Relaxed structures from a DFT study of gaseous SnH(vinyl); name: hydrido(vinyl)tin

They can include metastable forms and fragments. An ion may have rearranged or come apart. Learned potentials proposed many of the starting structures.

The neutral form of SnH(vinyl) (2 C, 4 H and 1 Sn atoms, singlet), relaxed in ωB97X-D3(BJ):
7
pbc="F F F"
Sn -0.266 -0.118 1.942
H -1.606 -1.264 2.082
C 0.713 0.566 -0.825
C -0.201 -0.184 -0.206
H 0.82 0.597 -1.909
H 1.407 1.194 -0.267
H -0.866 -0.791 -0.818

The cation of SnH(vinyl) (2 C, 4 H and 1 Sn atoms, charge +1, doublet), relaxed in ωB97X-D3(BJ):
7
pbc="F F F"
Sn 1.461 -0.217 1.469
H -1.374 -0.208 0.796
C 0.178 0.519 -0.503
C -0.576 -0.46 0.102
H 0.84 0.287 -1.333
H 0.002 1.572 -0.303
H -0.529 -1.494 -0.228

The anion of SnH(vinyl) (2 C, 4 H and 1 Sn atoms, charge -1, doublet), relaxed in ωB97X-D3(BJ):
7
pbc="F F F"
Sn -0.801 -0.579 1.811
H -2.067 -1.708 1.211
C 0.896 0.741 -0.499
C -0.105 -0.103 -0.218
H 1.226 0.963 -1.518
H 1.442 1.256 0.292
H -0.591 -0.57 -1.079
